Relaxed crystal structures

YZrRu2 (P4/mmm), relaxed in r2SCAN:
{"group": "P4/mmm", "cell": {"a": 3.308, "c": 6.724}, "sites": [["Y", "1a", 0, 0, 0], ["Zr", "1b", 0, 0, 0.5], ["Ru", "2h", 0.5, 0.5, 0.2697]]}

YZrRu2 (P4/mmm), relaxed in PBEsol:
{"group": "P4/mmm", "cell": {"a": 3.277, "c": 6.663}, "sites": [["Y", "1a", 0, 0, 0], ["Zr", "1b", 0, 0, 0.5], ["Ru", "2h", 0.5, 0.5, 0.269]]}

CaRu (Pm-3m), no spin, relaxed in r2SCAN:
{"group": "Pm-3m", "cell": {"a": 3.392}, "sites": [["Ca", "1a", 0, 0, 0], ["Ru", "1b", 0.5, 0.5, 0.5]]}

SrRu (Pm-3m), no spin, relaxed in r2SCAN:
{"group": "Pm-3m", "cell": {"a": 3.574}, "sites": [["Sr", "1a", 0, 0, 0], ["Ru", "1b", 0.5, 0.5, 0.5]]}
